Relaxed structures: Pna21 ZnCl2(010) on F-43m InP(110)

2 cells of ZnCl2(010) on 3 of InP(110), with [001] along [001]; the film is strained by −1.9% and −2.8% in the plane and +3.5% along its normal. The learned potential PET-MAD placed the film on the substrate, for up to three pairs of terminations. DFT then relaxed up to 6 Å on each side of the interface, with the rest of the substrate held and the rest of the film rigid, and the same atoms of each slab alone.

The interface (40 Cl, 33 In, 33 P and 20 Zn atoms), relaxed in r2SCAN+rVV10:
126
Lattice="0 5.886 0 -12.4861 0 0 0 0 56" pbc="T T F"
P -10.407 4.235 7.251
P -6.245 4.235 7.251
P -2.083 4.235 7.251
In -8.327 5.468 7.912
In -4.165 5.468 7.912
In -0.003 5.468 7.912
In -10.403 2.93 9.472
In -6.24 2.93 9.472
In -2.079 2.93 9.472
P -12.484 1.466 9.572
P -8.322 1.466 9.572
P -4.16 1.466 9.572
P -10.404 4.383 11.606
P -6.242 4.383 11.606
P -2.08 4.383 11.606
In -12.484 5.865 11.666
In -8.322 5.865 11.666
In -4.16 5.865 11.666
P -8.324 1.472 13.712
P -4.162 1.472 13.712
P 0 1.472 13.712
In -10.405 2.943 13.712
In -6.243 2.943 13.712
In -2.081 2.943 13.712
In -8.324 0 15.793
In -4.162 0 15.793
In 0 0 15.793
P -10.405 4.415 15.793
P -6.243 4.415 15.793
P -2.081 4.415 15.793
P -8.324 1.472 17.874
P -4.162 1.472 17.874
P 0 1.472 17.874
In -10.405 2.943 17.874
In -6.243 2.943 17.874
In -2.081 2.943 17.874
In -8.324 0 19.955
In -4.162 0 19.955
In 0 0 19.955
P -10.405 4.415 19.955
P -6.243 4.415 19.955
P -2.081 4.415 19.955
P -8.324 1.472 22.036
P -4.162 1.472 22.036
P 0 1.472 22.036
In -10.405 2.943 22.036
In -6.243 2.943 22.036
In -2.081 2.943 22.036
P -6.239 4.418 24.118
P -2.071 4.394 24.137
In -8.343 5.862 24.09
In -4.134 5.88 24.098
In 0 5.878 24.096
P -10.409 4.384 24.154
P -0.006 1.491 26.147
P -8.344 1.439 26.183
P -4.133 1.515 26.154
In -6.263 2.894 26.162
In -10.414 2.942 26.285
In -2.046 3.023 26.318
In -4.015 5.647 27.945
In -8.271 5.737 28.148
In -0.096 5.773 28.099
P -6.175 4.335 28.264
P -10.413 4.415 28.405
P -2.064 4.262 28.543
Cl -0.238 1.788 29.824
Zn -6.107 2.851 29.999
Cl -8.043 1.536 30.052
Cl -4.487 1.132 30.189
Zn -11.063 3.304 30.331
Cl -12.267 4.963 31.541
Cl -5.548 3.389 32.215
Cl -10.339 2.488 32.351
Zn -4.533 1.425 32.66
Zn -10.87 0.322 32.755
Cl -2.463 0.549 32.8
Cl -8.694 5.513 32.963
Cl -5.52 0.291 34.365
Zn -7.742 0.777 34.67
Zn -1.421 0.964 34.78
Cl -1.538 3.252 34.754
Cl -11.774 0.263 34.863
Cl -7.728 3.039 34.852
Cl -8.652 0.225 36.683
Cl -2.409 0.225 36.683
Cl -10.891 3.127 36.729
Cl -4.648 3.127 36.729
Zn -8.749 3.84 36.7
Zn -2.506 3.84 36.7
Cl -7.769 3.128 38.616
Cl -1.526 3.128 38.616
Zn -11.87 3.846 38.644
Zn -5.627 3.846 38.644
Cl -11.774 0.23 38.658
Cl -5.531 0.23 38.658
Cl -8.664 0.18 40.618
Cl -2.421 0.18 40.618
Zn -10.809 0.903 40.593
Zn -4.566 0.903 40.593
Cl -10.909 3.173 40.582
Cl -4.665 3.173 40.582
Cl -11.786 0.182 42.507
Cl -5.543 0.182 42.507
Zn -7.691 0.897 42.535
Zn -1.448 0.897 42.535
Cl -7.793 3.167 42.55
Cl -1.55 3.167 42.55
Cl -8.654 0.215 44.468
Cl -2.411 0.215 44.468
Zn -8.783 3.826 44.478
Zn -2.54 3.826 44.478
Cl -10.921 3.1 44.573
Cl -4.678 3.1 44.573
Cl -7.814 3.111 46.402
Cl -1.571 3.111 46.402
Cl -11.719 0.199 46.477
Cl -5.476 0.199 46.477
Zn -11.901 3.824 46.513
Zn -5.658 3.824 46.513
Zn -10.165 0.995 47.91
Zn -3.922 0.995 47.91
Cl -10.958 3.041 48.422
Cl -4.715 3.041 48.422
Cl -8.467 0.062 48.725
Cl -2.224 0.062 48.725

The strained slab of Pna21 ZnCl2(010) alone (40 Cl and 20 Zn atoms), relaxed in r2SCAN+rVV10:
60
Lattice="0 5.886 0 -12.4861 0 0 0 0 32" pbc="T T F"
Cl -7.952 2.991 6.899
Cl -1.709 2.991 6.899
Cl -11.717 0.103 7.198
Cl -5.474 0.103 7.197
Zn -6.261 3.941 7.706
Zn -0.018 3.941 7.706
Zn -10.77 0.882 9.106
Zn -4.527 0.882 9.106
Cl -10.949 3.143 9.133
Cl -4.705 3.143 9.133
Cl -8.62 0.16 9.22
Cl -2.376 0.16 9.22
Cl -11.75 0.157 11.044
Cl -5.507 0.157 11.044
Zn -7.646 0.883 11.134
Zn -1.403 0.883 11.134
Cl -7.774 3.156 11.145
Cl -1.531 3.156 11.145
Cl -8.644 0.225 13.059
Cl -2.401 0.225 13.059
Cl -10.883 3.127 13.105
Cl -4.64 3.127 13.105
Zn -8.741 3.839 13.076
Zn -2.498 3.839 13.076
Cl -11.766 0.23 15.034
Cl -5.523 0.23 15.034
Cl -7.76 3.128 14.992
Cl -1.517 3.128 14.992
Zn -11.861 3.846 15.02
Zn -5.618 3.846 15.02
Cl -8.656 0.179 16.994
Cl -2.413 0.179 16.994
Zn -10.801 0.903 16.969
Zn -4.558 0.903 16.969
Cl -10.9 3.172 16.958
Cl -4.657 3.172 16.958
Cl -11.777 0.182 18.884
Cl -5.534 0.182 18.884
Zn -7.683 0.896 18.911
Zn -1.44 0.896 18.911
Cl -7.784 3.166 18.926
Cl -1.541 3.166 18.926
Cl -8.645 0.214 20.844
Cl -2.402 0.214 20.844
Cl -10.913 3.1 20.949
Cl -4.67 3.1 20.949
Zn -8.775 3.826 20.854
Zn -2.531 3.826 20.854
Cl -7.805 3.111 22.778
Cl -1.562 3.111 22.778
Cl -11.71 0.198 22.854
Cl -5.467 0.198 22.854
Zn -11.893 3.824 22.889
Zn -5.649 3.824 22.889
Zn -10.156 0.994 24.286
Zn -3.913 0.994 24.286
Cl -10.95 3.041 24.798
Cl -4.707 3.041 24.798
Cl -8.459 0.061 25.101
Cl -2.215 0.061 25.101

The interface (40 Cl, 33 In, 33 P and 20 Zn atoms), relaxed in r2SCAN+rVV10:
126
Lattice="0 5.886 0 -12.4861 0 0 0 0 56" pbc="T T F"
P -10.407 4.235 7.133
P -6.245 4.235 7.133
P -2.083 4.235 7.133
In -8.327 5.468 7.794
In -4.165 5.468 7.794
In -0.003 5.468 7.794
In -10.403 2.93 9.353
In -6.24 2.93 9.353
In -2.079 2.93 9.353
P -12.484 1.466 9.453
P -8.322 1.466 9.453
P -4.16 1.466 9.453
P -10.404 4.383 11.487
P -6.242 4.383 11.487
P -2.08 4.383 11.487
In -12.484 5.865 11.547
In -8.322 5.865 11.547
In -4.16 5.865 11.547
P -8.324 1.472 13.593
P -4.162 1.472 13.593
P 0 1.472 13.593
In -10.405 2.943 13.593
In -6.243 2.943 13.593
In -2.081 2.943 13.593
In -8.324 0 15.674
In -4.162 0 15.674
In 0 0 15.674
P -10.405 4.415 15.674
P -6.243 4.415 15.674
P -2.081 4.415 15.674
P -8.324 1.472 17.755
P -4.162 1.472 17.755
P 0 1.472 17.755
In -10.405 2.943 17.755
In -6.243 2.943 17.755
In -2.081 2.943 17.755
In -8.324 0 19.836
In -4.162 0 19.836
In 0 0 19.836
P -10.405 4.415 19.836
P -6.243 4.415 19.836
P -2.081 4.415 19.836
P -8.324 1.472 21.917
P -4.162 1.472 21.917
P 0 1.472 21.917
In -10.405 2.943 21.917
In -6.243 2.943 21.917
In -2.081 2.943 21.917
P -10.422 4.445 23.95
In -4.149 0.002 24.016
P -6.216 4.394 24.026
In -8.309 5.859 23.952
In -0.035 5.88 23.98
P -2.1 4.37 24.069
P -8.346 1.547 25.935
P -12.472 1.504 26.027
In -6.232 2.923 26.132
In -10.417 3.038 26.067
P -4.158 1.416 26.195
In -2.08 2.914 26.212
In -8.507 5.765 27.782
In -12.357 5.73 27.913
In -4.164 5.621 28.12
P -6.384 4.428 28.208
P -10.389 4.221 28.27
P -1.987 4.336 28.371
Cl -8.418 1.319 29.85
Cl -0.299 1.156 30.043
Zn -6.978 3.09 29.994
Cl -4.817 2.04 30.302
Zn -1.105 3.289 30.284
Cl -11.629 4.169 31.255
Cl -7.917 3.845 31.951
Zn -10.044 3.029 32.417
Cl -2.006 3.125 32.395
Zn -4.03 2.204 32.504
Cl -10.028 0.775 32.686
Cl -3.894 5.845 32.735
Cl -5.05 3.036 34.357
Cl -10.734 3.548 34.534
Zn -11.103 5.793 34.48
Cl -7.022 0.267 34.593
Cl -0.82 0.404 34.591
Zn -4.923 5.299 34.682
Cl -10.165 0.371 36.492
Cl -3.922 0.371 36.492
Cl -7.927 3.269 36.534
Cl -1.684 3.269 36.534
Zn -8.023 5.539 36.52
Zn -1.78 5.539 36.52
Cl -7.062 0.326 38.458
Cl -0.818 0.326 38.458
Zn -6.962 2.596 38.469
Zn -0.719 2.596 38.469
Cl -11.06 3.32 38.494
Cl -4.817 3.32 38.494
Cl -10.189 0.333 40.426
Cl -3.946 0.333 40.426
Zn -10.088 2.603 40.41
Zn -3.844 2.603 40.41
Cl -7.939 3.317 40.383
Cl -1.696 3.317 40.383
Cl -7.044 0.372 42.396
Cl -0.801 0.372 42.396
Cl -11.048 3.274 42.35
Cl -4.805 3.274 42.35
Zn -11.145 5.546 42.366
Zn -4.902 5.546 42.366
Cl -10.168 0.374 44.282
Cl -3.925 0.374 44.282
Zn -8.01 5.558 44.323
Zn -1.767 5.558 44.323
Cl -7.842 3.288 44.393
Cl -1.599 3.288 44.393
Cl -7.113 0.356 46.288
Cl -0.87 0.356 46.288
Zn -6.813 2.627 46.318
Zn -0.57 2.627 46.318
Cl -10.936 3.355 46.362
Cl -4.693 3.355 46.362
Zn -9.828 2.153 47.938
Zn -3.585 2.153 47.938
Cl -7.904 3.25 48.224
Cl -1.661 3.25 48.224
Cl -10.66 0.448 48.845
Cl -4.417 0.448 48.845

The strained slab of Pna21 ZnCl2(010) alone (40 Cl and 20 Zn atoms), relaxed in r2SCAN+rVV10:
60
Lattice="0 5.886 0 -12.4861 0 0 0 0 32" pbc="T T F"
Cl -7.542 0.449 6.6
Cl -1.291 0.441 6.609
Cl -11.028 3.255 7.224
Cl -4.784 3.254 7.222
Zn -6.707 2.156 7.506
Zn -0.465 2.156 7.509
Zn -9.934 2.631 9.126
Zn -3.694 2.63 9.127
Cl -7.812 3.358 9.083
Cl -1.572 3.357 9.085
Cl -10.232 0.359 9.155
Cl -3.989 0.358 9.154
Cl -10.963 3.293 11.052
Cl -4.721 3.293 11.053
Zn -11.133 5.561 11.116
Zn -4.89 5.562 11.117
Cl -7.049 0.376 11.162
Cl -0.804 0.374 11.161
Cl -10.167 0.373 13.047
Cl -3.924 0.373 13.047
Cl -7.929 3.271 13.089
Cl -1.686 3.271 13.089
Zn -8.025 5.542 13.075
Zn -1.782 5.542 13.075
Cl -7.064 0.329 15.013
Cl -0.821 0.329 15.013
Zn -6.965 2.598 15.024
Zn -0.722 2.598 15.024
Cl -11.062 3.322 15.049
Cl -4.819 3.322 15.049
Cl -7.941 3.32 16.938
Cl -1.698 3.32 16.938
Cl -10.191 0.335 16.981
Cl -3.948 0.335 16.981
Zn -10.09 2.605 16.965
Zn -3.846 2.605 16.965
Cl -11.05 3.276 18.905
Cl -4.807 3.276 18.905
Zn -11.147 5.548 18.921
Zn -4.904 5.548 18.921
Cl -7.046 0.374 18.951
Cl -0.803 0.374 18.951
Cl -10.17 0.376 20.837
Cl -3.927 0.376 20.837
Cl -7.844 3.291 20.948
Cl -1.601 3.291 20.948
Zn -8.012 5.56 20.878
Zn -1.77 5.56 20.878
Cl -7.115 0.358 22.843
Cl -0.872 0.358 22.843
Zn -6.815 2.629 22.873
Zn -0.572 2.629 22.873
Cl -10.938 3.357 22.917
Cl -4.695 3.357 22.917
Zn -9.83 2.155 24.493
Zn -3.587 2.155 24.493
Cl -7.906 3.252 24.779
Cl -1.663 3.252 24.779
Cl -10.662 0.45 25.4
Cl -4.419 0.45 25.4
